Relaxed structures from a DFT study of these cases:
- a Ge dangling bond (backed by three Ge) with added F near the interface of SiO2 on Ge(001)
- a Ge dangling bond (backed by three Ge) near the interface of SiO2 on Ge(001)

They can include metastable forms and reference structures, such as a clean host or a free molecule. Learned potentials proposed many of the starting structures, and made any amorphous part.

A periodic cell (Ge96H3O71Si30, charge -1), relaxed in r2SCAN:
200
Lattice="11.3532 0 0 0 11.3532 0 -0.0758 -0.4005 28.642" pbc="T T T"
O 11.338 5.692 0.366
O 5.641 11.213 0.368
Ge 9.82 10.108 0.645
Ge 6.931 6.861 0.798
Ge 10.269 4.375 0.885
Ge 6.693 1.114 1.05
Ge 1.998 1.841 1.102
Ge 3.642 3.686 1.05
Ge 4.507 10.042 1.05
Ge 1.135 6.788 1.154
Ge 8.428 5.463 2.16
Ge 11.168 8.574 2.16
Ge 0.051 2.736 2.298
Ge 5.652 8.331 2.317
Ge 8.436 11.273 2.28
Ge 5.459 2.725 2.368
Ge 2.707 5.461 2.437
Ge 2.854 11.29 2.374
Ge 9.814 7.019 3.589
Ge 9.896 1.327 3.667
Ge 7.022 4.11 3.666
Ge 4.189 6.936 3.717
Ge 1.328 9.837 3.652
Ge 7.092 9.773 3.724
Ge 4.221 1.267 3.886
Ge 1.318 4.109 3.888
Ge 8.454 2.716 5.101
Ge 5.636 5.539 5.125
Ge 11.22 5.616 5.119
Ge 2.743 8.391 5.083
Ge 8.475 8.361 5.142
Ge 11.295 11.246 5.111
Ge 2.773 2.69 5.25
Ge 5.666 11.177 5.187
Ge 9.833 4.17 6.539
Ge 1.336 6.988 6.546
Ge 4.169 9.779 6.545
Ge 9.893 9.804 6.543
Ge 1.33 1.276 6.599
Ge 7.073 1.284 6.565
Ge 4.223 4.136 6.584
Ge 7.032 6.964 6.555
Ge 5.636 2.701 7.988
Ge 11.271 2.747 7.952
Ge 2.773 5.559 7.963
Ge 8.436 5.558 7.992
Ge 5.596 8.369 7.955
Ge 11.296 8.402 7.993
Ge 2.763 11.206 7.982
Ge 8.475 11.214 7.973
Ge 4.195 1.271 9.392
Ge 9.879 1.313 9.365
Ge 1.361 4.131 9.392
Ge 7.039 4.131 9.415
Ge 4.194 6.966 9.392
Ge 9.866 6.973 9.414
Ge 1.352 9.816 9.427
Ge 7.015 9.794 9.368
Ge 11.28 -0.074 10.808
Ge 2.777 2.689 10.814
Ge 8.468 2.696 10.8
Ge 5.604 5.542 10.817
Ge 11.309 5.553 10.818
Ge 2.795 8.396 10.803
Ge 8.424 8.404 10.815
Ge 5.604 11.194 10.807
Ge 7.047 1.258 12.194
Ge 4.202 4.105 12.231
Ge 9.904 4.087 12.218
Ge 1.387 6.995 12.213
Ge 7.001 6.981 12.247
Ge 9.825 9.882 12.201
Ge 1.355 1.289 12.276
Ge 4.188 9.797 12.266
Ge 11.315 8.512 13.526
Ge 5.653 2.654 13.607
Ge 8.463 5.521 13.565
Ge 2.812 5.56 13.623
Ge 2.721 -0.187 13.701
Ge 8.41 -0.105 13.708
Ge 11.31 2.709 13.72
Ge 5.55 8.355 13.721
Ge 9.955 6.981 14.82
Ge 4.17 1.276 15.026
Ge 7.079 4.084 14.997
Ge 1.316 4.271 15.089
Ge 6.969 9.787 15.129
Ge 9.868 1.281 15.162
Ge 4.053 7.028 15.178
Ge 1.417 9.662 15.182
Ge 0.463 6.306 16.246
Ge 8.704 8.464 16.241
Ge 3.04 3.033 16.27
Ge 5.473 5.349 16.299
Ge 8.802 3.079 16.421
Ge 5.531 -0.104 16.514
Ge 11.055 10.897 16.473
H 9.873 4.154 16.593
Ge 2.346 7.964 16.796
O 9.927 9.582 16.822
O 4.256 4.183 16.872
O 6.633 0.997 17.359
O 10.841 6.045 17.749
O 2.453 2.341 17.814
O 6.473 5.691 17.758
O 8.267 7.682 17.762
O 4.6 10.453 17.829
O 8.377 2.722 18.121
O 5.695 8.091 18.131
O 11.296 -0.008 18.195
Si 6.94 7.086 18.436
Si 7.045 1.947 18.602
O 1.246 4.496 18.739
Si 5.165 9.392 18.921
O 5.879 2.986 18.98
Si 2.216 3.27 19.106
Si 0.125 5.578 19.148
O 8.948 10.595 19.326
Si 10.555 10.736 19.5
O 3.559 3.942 19.673
O 6.409 9.998 19.733
O 0.803 6.849 19.9
O 11.061 9.245 19.871
O 7.276 1.109 19.963
O 7.277 7.01 20.045
O 4.057 8.911 19.98
Si 5.074 3.747 20.127
O 10.372 4.894 20.096
Si 7.634 10.91 20.196
O 1.611 2.396 20.329
O 5.596 5.22 20.455
O 10.852 0.361 20.76
Si 0.49 8.181 20.759
Si 6.882 5.876 21.14
O 9.544 2.615 21.209
Si 9.564 4.229 21.312
O 8.056 4.78 21.284
Si 3.394 8.4 21.347
O 1.852 8.874 21.308
O 3.373 6.773 21.464
O 5.13 2.978 21.558
O 1.673 4.542 21.827
O 7.868 10.642 21.769
Si 10.445 1.439 21.879
Si 1.621 2.895 21.872
O 11.048 7.691 22.097
Si 2.667 5.689 22.45
O 0.367 2.164 22.558
O 6.482 6.386 22.641
O 4.173 9.071 22.604
O 2.89 2.425 22.74
O 10.301 4.601 22.715
Si 4.258 3.272 22.89
O 9.673 0.672 23.081
O 3.869 4.834 23.139
Si 8.184 0.062 23.15
O 7.174 1.303 23.382
O 1.763 6.576 23.465
O 4.858 0.14 23.557
Si 0.362 7.404 23.55
Si 4.346 10.003 23.914
O 5.096 2.723 24.138
O 8.324 5.349 24.141
Si 5.797 1.275 24.218
Si 9.911 5.148 24.177
Si 7.053 6.318 24.165
O 0.625 8.836 24.241
O 10.683 6.542 24.441
O 7.965 10.368 24.361
O 7.532 7.804 24.552
O 2.907 10.182 24.615
O 5.488 9.386 24.897
Si 7.089 9.243 25.119
Si 1.629 9.493 25.306
O 10.222 4.136 25.405
O 6.122 5.725 25.377
O 6.094 1.007 25.795
O 8.298 2.441 26.059
O 0.796 10.569 26.197
O 2.202 8.311 26.255
Si 9.201 3.688 26.583
H 9.646 7.936 26.628
O 7.498 9.29 26.696
Si 6.877 2.054 26.755
O 6.009 3.44 26.84
Si 6.53 4.98 26.782
O 8.162 4.913 26.928
Si 8.645 8.51 27.554
Si 2.441 8.35 27.847
Si 0.804 10.852 27.798
O 9.944 3.237 27.937
O 1.669 0.837 28.07
O 5.928 5.755 28.08
O 7.209 1.462 28.205
O 3.944 8.812 28.197
H 3.918 3.638 28.256
O 2.079 6.908 28.441
O 10.734 -0.328 28.542
O 8.05 7.403 28.547
O 1.453 9.502 28.476

A periodic cell (Ge96H3O71Si30, net moment 1 μB), relaxed in r2SCAN:
200
Lattice="11.3532 0 0 0 11.3532 0 -0.0758 -0.4005 28.642" pbc="T T T"
O 11.341 5.692 0.369
O 5.641 11.213 0.369
Ge 9.828 10.112 0.631
Ge 6.93 6.862 0.799
Ge 10.271 4.375 0.881
Ge 6.697 1.113 1.042
Ge 3.649 3.689 1.044
Ge 4.507 10.04 1.043
Ge 2.003 1.844 1.096
Ge 1.139 6.79 1.147
Ge 8.43 5.465 2.16
Ge 11.169 8.577 2.154
Ge 0.054 2.734 2.295
Ge 5.65 8.33 2.317
Ge 8.44 11.268 2.272
Ge 5.463 2.726 2.364
Ge 2.711 5.462 2.431
Ge 2.855 11.29 2.37
Ge 9.816 7.022 3.582
Ge 1.329 9.837 3.644
Ge 9.896 1.325 3.657
Ge 7.025 4.111 3.66
Ge 4.188 6.937 3.714
Ge 7.093 9.773 3.715
Ge 4.223 1.268 3.877
Ge 1.32 4.112 3.879
Ge 8.457 2.716 5.097
Ge 5.637 5.539 5.123
Ge 11.22 5.618 5.115
Ge 2.743 8.393 5.082
Ge 8.476 8.362 5.14
Ge 11.297 11.247 5.107
Ge 2.774 2.692 5.245
Ge 5.668 11.178 5.183
Ge 9.836 4.169 6.532
Ge 1.336 6.989 6.54
Ge 7.034 6.963 6.548
Ge 4.173 9.78 6.538
Ge 9.894 9.806 6.535
Ge 1.333 1.277 6.591
Ge 7.074 1.285 6.557
Ge 4.223 4.136 6.578
Ge 5.637 2.7 7.987
Ge 11.273 2.746 7.951
Ge 2.773 5.561 7.962
Ge 8.438 5.557 7.991
Ge 5.599 8.37 7.955
Ge 11.297 8.404 7.992
Ge 2.767 11.207 7.981
Ge 8.476 11.215 7.973
Ge 4.197 1.273 9.388
Ge 9.881 1.312 9.361
Ge 1.363 4.13 9.385
Ge 7.04 4.132 9.409
Ge 4.196 6.966 9.386
Ge 9.866 6.976 9.407
Ge 1.353 9.819 9.419
Ge 7.016 9.796 9.363
Ge 11.281 -0.076 10.813
Ge 2.778 2.691 10.82
Ge 8.472 2.699 10.805
Ge 5.605 5.542 10.822
Ge 11.312 5.555 10.818
Ge 2.796 8.397 10.805
Ge 8.424 8.405 10.82
Ge 5.606 11.196 10.816
Ge 7.052 1.261 12.194
Ge 4.205 4.105 12.231
Ge 9.91 4.093 12.214
Ge 1.39 6.995 12.207
Ge 6.999 6.984 12.245
Ge 9.823 9.884 12.2
Ge 1.355 1.29 12.275
Ge 4.186 9.798 12.263
Ge 11.315 8.509 13.537
Ge 5.653 2.653 13.624
Ge 8.463 5.521 13.575
Ge 2.814 5.562 13.635
Ge 2.722 -0.183 13.712
Ge 8.415 -0.103 13.725
Ge 11.309 2.713 13.73
Ge 5.552 8.359 13.73
Ge 9.96 6.977 14.824
Ge 4.172 1.272 15.035
Ge 7.09 4.079 15.001
Ge 1.313 4.276 15.091
Ge 6.969 9.791 15.131
Ge 9.869 1.29 15.168
Ge 4.052 7.035 15.18
Ge 1.425 9.655 15.181
Ge 3.04 3.033 16.287
Ge 5.482 5.351 16.313
Ge 0.463 6.309 16.27
Ge 8.703 8.462 16.255
Ge 5.533 -0.104 16.535
Ge 8.807 3.085 16.452
Ge 11.061 10.901 16.491
H 9.88 4.157 16.624
Ge 2.358 7.974 16.824
O 9.916 9.598 16.811
O 4.264 4.182 16.862
O 6.63 1.01 17.361
O 2.449 2.345 17.823
O 6.49 5.688 17.759
O 10.832 6.042 17.757
O 8.273 7.687 17.773
O 4.605 10.441 17.836
O 8.371 2.723 18.14
O 5.697 8.08 18.138
O -0.047 -0.009 18.204
Si 6.947 7.083 18.452
Si 7.033 1.95 18.619
O 1.221 4.483 18.744
Si 5.173 9.382 18.933
O 5.868 2.992 18.984
Si 2.211 3.275 19.12
Si 0.113 5.575 19.163
O 8.956 10.618 19.326
Si 10.562 10.741 19.515
O 3.555 3.971 19.652
O 6.427 9.988 19.727
O 0.799 6.85 19.896
O 11.058 9.243 19.868
O 7.258 1.106 19.971
O 4.063 8.909 19.988
Si 5.061 3.76 20.129
O 10.353 4.9 20.105
O 7.29 7.004 20.055
Si 7.639 10.911 20.203
O 1.633 2.394 20.349
O 5.595 5.23 20.451
O 10.868 0.363 20.77
Si 0.489 8.182 20.761
O 9.546 2.61 21.213
Si 6.881 5.872 21.15
Si 9.556 4.224 21.324
O 8.044 4.765 21.295
O 1.851 8.879 21.301
Si 3.392 8.403 21.356
O 3.371 6.778 21.472
O 5.104 2.988 21.554
O 1.677 4.546 21.832
O 7.877 10.639 21.773
Si 10.45 1.44 21.892
Si 1.626 2.899 21.892
O 11.047 7.692 22.097
Si 2.666 5.695 22.462
O 0.367 2.171 22.569
O 6.477 6.384 22.647
O 4.168 9.08 22.61
O 10.297 4.601 22.722
O 2.887 2.434 22.773
Si 4.256 3.282 22.904
O 9.679 0.666 23.088
Si 8.189 0.059 23.156
O 3.87 4.844 23.152
O 7.18 1.301 23.38
O 1.758 6.582 23.472
O 4.857 0.149 23.557
Si 0.357 7.41 23.553
Si 4.341 10.015 23.918
O 5.115 2.735 24.138
O 8.32 5.35 24.148
Si 5.803 1.28 24.217
Si 9.908 5.154 24.183
Si 7.048 6.318 24.171
O 0.621 8.845 24.238
O 10.676 6.551 24.442
O 7.966 10.366 24.366
O 7.523 7.804 24.556
O 2.902 10.196 24.618
O 5.482 9.396 24.903
Si 7.082 9.245 25.121
Si 1.625 9.502 25.303
O 10.224 4.146 25.413
O 6.118 5.723 25.383
O 6.096 1.01 25.795
O 8.297 2.45 26.059
O 0.79 10.572 26.2
O 2.199 8.318 26.251
Si 9.2 3.695 26.585
H 9.632 7.91 26.629
O 7.492 9.287 26.7
Si 6.878 2.056 26.754
Si 6.529 4.981 26.786
O 6.009 3.441 26.855
O 8.161 4.919 26.939
Si 8.641 8.506 27.55
Si 2.441 8.353 27.84
Si 0.809 10.857 27.797
O 9.941 3.237 27.94
O 1.678 0.841 28.068
O 5.928 5.762 28.084
O 7.217 1.46 28.203
O 3.947 8.808 28.194
H 3.925 3.644 28.251
O 2.079 6.912 28.436
O 1.46 9.507 28.477
O 10.747 -0.317 28.557
O 8.05 7.428 28.581

A periodic cell (Ge96H3O71Si30, charge +1), relaxed in r2SCAN:
200
Lattice="11.3532 0 0 0 11.3532 0 -0.0758 -0.4005 28.642" pbc="T T T"
O 11.34 5.687 0.362
O 5.638 11.21 0.36
Ge 9.832 10.112 0.601
Ge 6.925 6.858 0.787
Ge 10.269 4.371 0.865
Ge 6.7 1.107 1.025
Ge 3.655 3.69 1.026
Ge 4.505 10.035 1.025
Ge 2.007 1.844 1.077
Ge 1.139 6.788 1.13
Ge 11.165 8.576 2.138
Ge 8.429 5.463 2.151
Ge 0.053 2.728 2.282
Ge 5.646 8.324 2.31
Ge 8.443 11.257 2.255
Ge 5.465 2.723 2.352
Ge 2.713 5.458 2.417
Ge 2.851 11.287 2.356
Ge 9.893 1.32 3.638
Ge 7.024 4.109 3.646
Ge 9.813 7.023 3.564
Ge 1.325 9.834 3.626
Ge 4.183 6.935 3.701
Ge 7.09 9.77 3.696
Ge 4.22 1.265 3.859
Ge 1.317 4.111 3.86
Ge 8.456 2.713 5.087
Ge 5.633 5.535 5.114
Ge 11.217 5.617 5.104
Ge 2.739 8.393 5.073
Ge 8.474 8.36 5.131
Ge 11.296 11.245 5.096
Ge 2.772 2.692 5.234
Ge 5.667 11.175 5.172
Ge 7.071 1.283 6.542
Ge 9.835 4.166 6.517
Ge 1.332 6.988 6.525
Ge 7.032 6.959 6.532
Ge 4.172 9.778 6.523
Ge 9.892 9.804 6.519
Ge 1.332 1.275 6.575
Ge 4.22 4.134 6.565
Ge 11.271 2.743 7.945
Ge 5.598 8.368 7.949
Ge 5.636 2.697 7.981
Ge 2.77 5.56 7.955
Ge 8.437 5.554 7.984
Ge 11.294 8.402 7.985
Ge 2.768 11.205 7.974
Ge 8.473 11.214 7.967
Ge 4.195 1.272 9.377
Ge 9.879 1.309 9.35
Ge 1.362 4.127 9.372
Ge 7.038 4.13 9.396
Ge 4.195 6.963 9.374
Ge 9.862 6.976 9.395
Ge 1.35 9.818 9.405
Ge 7.015 9.794 9.352
Ge 11.278 -0.079 10.812
Ge 2.776 2.69 10.819
Ge 8.472 2.699 10.804
Ge 5.604 5.54 10.819
Ge 11.311 5.555 10.812
Ge 2.795 8.396 10.801
Ge 8.421 8.403 10.819
Ge 5.606 11.196 10.817
Ge 7.054 1.261 12.187
Ge 4.204 4.103 12.224
Ge 9.911 4.094 12.204
Ge 1.389 6.993 12.196
Ge 6.995 6.983 12.238
Ge 9.819 9.882 12.195
Ge 1.353 1.289 12.267
Ge 4.183 9.796 12.255
Ge 11.313 8.507 13.542
Ge 5.652 2.65 13.632
Ge 8.461 5.519 13.578
Ge 2.812 5.561 13.636
Ge 2.721 -0.181 13.716
Ge 8.415 -0.104 13.734
Ge 11.307 2.713 13.732
Ge 5.551 8.358 13.733
Ge 9.962 6.97 14.82
Ge 4.174 1.268 15.036
Ge 7.094 4.072 14.999
Ge 1.308 4.278 15.084
Ge 6.965 9.791 15.127
Ge 9.867 1.295 15.167
Ge 4.047 7.039 15.175
Ge 1.43 9.65 15.177
Ge 3.037 3.032 16.294
Ge 5.485 5.351 16.318
Ge 0.46 6.308 16.284
Ge 8.702 8.457 16.259
Ge 5.534 -0.106 16.547
Ge 8.81 3.089 16.468
Ge 11.062 10.905 16.503
H 9.881 4.163 16.636
Ge 2.364 7.979 16.841
O 9.907 9.608 16.791
O 4.266 4.181 16.855
O 6.636 1.012 17.355
O 2.442 2.343 17.82
O 6.5 5.688 17.75
O 10.822 6.031 17.756
O 8.282 7.683 17.774
O 4.606 10.434 17.836
O 8.37 2.721 18.146
O 5.707 8.08 18.127
O 11.303 -0.008 18.209
Si 6.953 7.083 18.454
Si 7.029 1.947 18.625
O 1.226 4.487 18.728
Si 5.176 9.374 18.936
O 5.862 2.989 18.976
Si 2.204 3.272 19.122
Si 0.111 5.567 19.166
O 8.954 10.618 19.325
Si 10.559 10.738 19.525
O 3.553 3.959 19.649
O 6.427 9.983 19.728
O 0.795 6.848 19.885
O 11.057 9.238 19.857
O 7.251 1.099 19.972
O 4.062 8.89 19.977
Si 5.06 3.758 20.127
O 10.355 4.881 20.1
O 7.293 7.002 20.053
Si 7.639 10.906 20.208
O 1.614 2.395 20.343
O 5.595 5.232 20.429
O 10.868 0.356 20.778
Si 0.487 8.178 20.756
Si 6.879 5.864 21.144
O 9.542 2.599 21.217
Si 9.553 4.214 21.323
O 8.041 4.757 21.281
O 1.85 8.875 21.29
Si 3.39 8.395 21.352
O 3.365 6.77 21.469
O 5.114 2.995 21.555
O 1.673 4.543 21.828
O 7.88 10.635 21.775
Si 10.45 1.434 21.901
Si 1.621 2.896 21.89
O 11.044 7.687 22.087
Si 2.66 5.691 22.463
O 0.366 2.168 22.574
O 6.47 6.372 22.638
O 4.168 9.076 22.598
O 10.293 4.599 22.716
O 2.892 2.428 22.755
Si 4.256 3.281 22.901
O 9.68 0.659 23.097
Si 8.189 0.055 23.161
O 3.864 4.84 23.153
O 7.18 1.298 23.38
O 4.858 0.144 23.548
O 1.752 6.58 23.469
Si 0.351 7.408 23.547
Si 4.338 10.012 23.907
O 5.111 2.73 24.136
O 8.314 5.342 24.143
Si 5.8 1.275 24.212
Si 9.903 5.154 24.176
Si 7.043 6.31 24.162
O 0.612 8.845 24.228
O 10.666 6.552 24.436
O 7.96 10.361 24.369
O 7.514 7.798 24.544
O 2.896 10.196 24.602
O 5.473 9.39 24.897
Si 7.072 9.236 25.112
Si 1.62 9.502 25.287
O 10.222 4.148 25.409
O 6.112 5.716 25.376
O 6.091 1.006 25.792
O 8.292 2.452 26.049
O 2.196 8.32 26.237
O 0.787 10.572 26.189
Si 9.196 3.695 26.575
H 9.615 7.871 26.619
Si 6.875 2.054 26.744
O 7.481 9.268 26.694
Si 6.526 4.977 26.777
O 6.006 3.438 26.858
O 8.158 4.919 26.939
Si 8.634 8.49 27.534
Si 2.441 8.352 27.823
Si 0.814 10.858 27.783
O 9.936 3.231 27.931
O 1.684 0.843 28.054
O 5.927 5.767 28.074
O 7.221 1.456 28.194
H 3.933 3.647 28.234
O 3.949 8.799 28.182
O 2.076 6.912 28.423
O 1.466 9.51 28.467
O 10.756 -0.311 28.554
O 8.051 7.447 28.609

A periodic cell (Ge96H3O71Si30, charge -1), relaxed in HSE06:
200
Lattice="11.3532 0 0 0 11.3532 0 -0.0758 -0.4005 28.642" pbc="T T T"
O 11.321 5.702 0.386
O 5.631 11.21 0.384
Ge 9.835 10.106 0.641
Ge 6.926 6.865 0.8
Ge 10.266 4.379 0.893
Ge 6.686 1.11 1.046
Ge 1.994 1.84 1.105
Ge 3.642 3.682 1.054
Ge 1.133 6.789 1.145
Ge 4.506 10.037 1.061
Ge 8.425 5.468 2.162
Ge 11.172 8.574 2.162
Ge 0.049 2.737 2.302
Ge 5.649 8.326 2.328
Ge 8.437 11.27 2.27
Ge 5.457 2.719 2.372
Ge 2.704 5.462 2.431
Ge 2.85 11.286 2.376
Ge 9.812 7.021 3.589
Ge 9.89 1.325 3.663
Ge 7.018 4.111 3.664
Ge 4.182 6.934 3.722
Ge 1.324 9.837 3.656
Ge 7.093 9.772 3.723
Ge 4.216 1.264 3.888
Ge 1.317 4.112 3.887
Ge 8.449 2.715 5.098
Ge 5.63 5.535 5.124
Ge 11.215 5.617 5.117
Ge 2.737 8.389 5.086
Ge 8.473 8.36 5.143
Ge 11.288 11.246 5.109
Ge 2.768 2.69 5.248
Ge 5.664 11.173 5.185
Ge 9.829 4.167 6.535
Ge 1.329 6.986 6.547
Ge 4.166 9.777 6.543
Ge 9.889 9.803 6.543
Ge 1.324 1.275 6.595
Ge 7.067 1.283 6.562
Ge 4.218 4.133 6.584
Ge 7.027 6.961 6.552
Ge 11.264 2.743 7.948
Ge 5.63 2.696 7.985
Ge 2.766 5.555 7.96
Ge 8.429 5.553 7.988
Ge 5.59 8.364 7.952
Ge 11.289 8.399 7.992
Ge 2.757 11.202 7.977
Ge 8.468 11.212 7.971
Ge 4.189 1.266 9.387
Ge 9.872 1.309 9.363
Ge 1.354 4.125 9.387
Ge 7.033 4.127 9.412
Ge 4.188 6.961 9.389
Ge 9.858 6.969 9.41
Ge 1.345 9.813 9.424
Ge 7.006 9.791 9.364
Ge 11.271 -0.08 10.804
Ge 2.769 2.682 10.808
Ge 8.46 2.691 10.798
Ge 5.597 5.536 10.814
Ge 11.301 5.547 10.812
Ge 2.786 8.389 10.798
Ge 8.415 8.399 10.809
Ge 5.594 11.188 10.805
Ge 7.037 1.252 12.191
Ge 4.194 4.096 12.224
Ge 9.897 4.082 12.213
Ge 1.378 6.986 12.207
Ge 6.992 6.979 12.242
Ge 9.815 9.876 12.195
Ge 1.348 1.284 12.272
Ge 4.175 9.791 12.261
Ge 11.304 8.5 13.517
Ge 5.639 2.645 13.605
Ge 2.801 5.549 13.613
Ge 8.454 5.516 13.557
Ge 8.4 -0.114 13.702
Ge 11.3 2.703 13.713
Ge 5.536 8.349 13.712
Ge 2.706 11.155 13.698
Ge 9.949 6.971 14.817
Ge 4.155 1.264 15.024
Ge 7.07 4.082 14.985
Ge 1.307 4.261 15.081
Ge 6.954 9.78 15.12
Ge 9.863 1.271 15.151
Ge 4.039 7.018 15.164
Ge 1.4 9.645 15.172
Ge 0.462 6.296 16.241
Ge 8.687 8.455 16.23
Ge 3.026 3.021 16.27
Ge 5.458 5.342 16.288
Ge 8.794 3.073 16.4
Ge 5.524 -0.108 16.515
Ge 11.038 10.881 16.464
H 9.871 4.148 16.56
O 4.254 4.163 16.833
Ge 2.345 7.96 16.792
O 9.88 9.599 16.803
O 6.615 1.002 17.355
O 10.855 6.028 17.749
O 8.245 7.653 17.733
O 2.444 2.351 17.82
O 6.435 5.691 17.753
O 4.607 10.447 17.832
O 8.365 2.721 18.094
O 5.692 8.093 18.141
O 11.292 -0.03 18.18
Si 6.926 7.074 18.43
Si 7.045 1.944 18.593
O 1.238 4.486 18.77
Si 5.169 9.394 18.928
O 5.886 2.976 18.999
Si 2.233 3.277 19.116
Si 0.128 5.583 19.156
O 8.963 10.577 19.341
Si 10.566 10.737 19.499
O 3.579 3.977 19.632
O 6.415 10.002 19.731
O 7.301 1.102 19.943
O 0.803 6.861 19.895
O 11.081 9.258 19.893
O 7.275 6.995 20.035
O 4.068 8.917 19.992
Si 5.072 3.744 20.13
O 10.377 4.916 20.116
Si 7.644 10.905 20.193
O 1.683 2.394 20.356
O 5.616 5.2 20.486
O 10.864 0.389 20.735
Si 0.506 8.184 20.767
Si 6.897 5.878 21.148
O 9.557 2.632 21.212
Si 9.579 4.243 21.328
O 8.075 4.794 21.304
O 1.867 8.874 21.312
Si 3.408 8.407 21.359
O 5.073 2.962 21.55
O 3.388 6.783 21.489
O 1.702 4.543 21.838
O 7.866 10.646 21.767
Si 10.456 1.45 21.867
Si 1.643 2.898 21.894
O 11.073 7.693 22.107
O 0.374 2.17 22.549
Si 2.685 5.694 22.468
O 6.506 6.4 22.645
O 4.183 9.087 22.61
O 10.312 4.604 22.733
O 2.88 2.437 22.809
Si 4.255 3.276 22.908
Si 8.198 0.062 23.142
O 9.685 0.669 23.058
O 3.885 4.84 23.156
O 7.191 1.3 23.385
O 1.775 6.572 23.479
O 4.867 0.155 23.559
Si 0.381 7.407 23.56
Si 4.36 10.02 23.916
O 5.127 2.735 24.131
Si 5.814 1.282 24.217
Si 9.923 5.158 24.191
O 8.34 5.369 24.153
Si 7.067 6.33 24.17
O 0.647 8.838 24.247
O 10.702 6.547 24.449
O 7.988 10.368 24.351
O 7.536 7.814 24.558
O 2.923 10.195 24.617
O 5.507 9.408 24.894
Si 7.105 9.257 25.117
Si 1.648 9.505 25.307
O 10.225 4.147 25.42
O 6.136 5.735 25.379
O 6.103 1.02 25.793
O 8.302 2.45 26.074
O 0.812 10.578 26.194
O 2.226 8.328 26.254
Si 9.203 3.697 26.594
H 9.629 7.903 26.64
O 7.52 9.311 26.689
Si 6.877 2.065 26.757
O 6.011 3.45 26.835
Si 6.535 4.987 26.782
O 8.163 4.919 26.935
Si 8.644 8.515 27.557
Si 2.443 8.351 27.846
Si 0.813 10.858 27.793
O 9.937 3.248 27.949
O 1.667 0.844 28.075
O 5.936 5.752 28.084
O 7.187 1.473 28.208
O 3.943 8.787 28.225
H 3.918 3.63 28.257
O 2.052 6.913 28.422
O 10.743 -0.338 28.533
O 1.466 9.512 28.47
O 8.018 7.447 28.57
